Relaxed crystal structures

Ca2(HF)2(AsF6)(HF2)2F (P4322), relaxed in r2SCAN:
{"group": "P4_322", "cell": {"a": 7.15, "c": 17.475}, "sites": [["Ca", "8d", 0.2595, 0.2716, 0.4634], ["As", "4a", 0, 0.2209, 0], ["H", "8d", 0.1098, 0.3672, 0.6266], ["H", "8d", 0.3838, 0.4618, 0.3098], ["F", "4b", 0.5, 0.5135, 0], ["F", "8d", 0.0481, 0.1693, 0.2379], ["F", "8d", 0.0488, 0.2213, 0.903], ["F", "8d", 0.0556, 0.2946, 0.5715], ["F", "8d", 0.1679, 0.3914, 0.0152], ["F", "8d", 0.169, 0.4367, 0.6783], ["F", "8d", 0.2917, 0.4371, 0.3503]]}

CaH2F2 (Pa-3), relaxed in r2SCAN:
{"group": "Pa-3", "cell": {"a": 5.648}, "sites": [["Ca", "4a", 0, 0, 0], ["F", "8c", 0.2539, 0.2539, 0.2539], ["H", "8c", 0.4626, 0.4626, 0.4626]]}

NeCaF2 (Fm-3m), relaxed in r2SCAN:
{"group": "Fm-3m", "cell": {"a": 5.689}, "sites": [["Ca", "4a", 0, 0, 0], ["F", "8c", 0.25, 0.25, 0.25], ["Ne", "4b", 0.5, 0.5, 0.5]]}

Ca4HF7 (Pm), relaxed in r2SCAN:
{"group": "Pm", "cell": {"a": 5.944, "b": 3.575, "c": 6.961, "beta": 90.23}, "sites": [["Ca", "1a", 0.248, 0, 0.111], ["Ca", "1b", 0.2536, 0.5, 0.6113], ["Ca", "1b", 0.749, 0.5, 0.8918], ["Ca", "1a", 0.7495, 0, 0.3908], ["F", "1a", 0.3577, 0, 0.4267], ["F", "1b", 0.1411, 0.5, 0.9261], ["F", "1b", 0.6434, 0.5, 0.5748], ["F", "1a", 0.8566, 0, 0.0759], ["H", "1a", 0.978, 0, 0.6664], ["F", "1b", 0.519, 0.5, 0.1652], ["F", "1b", 0.0204, 0.5, 0.3373], ["F", "1a", 0.4769, 0, 0.836]]}

Ca4HF8 (R-3m), relaxed in r2SCAN:
{"group": "R-3m", "cell": {"a": 7.746, "c": 18.866}, "sites": [["Ca", "6c", 0, 0, 0.2496], ["Ca", "18h", 0.1681, 0.8319, 0.0834], ["F", "6c", 0, 0, 0.1264], ["F", "6c", 0, 0, 0.3758], ["F", "18h", 0.8298, 0.1702, 0.0428], ["F", "18h", 0.4988, 0.5012, 0.1254], ["H", "6c", 0, 0, 0.0193]]}
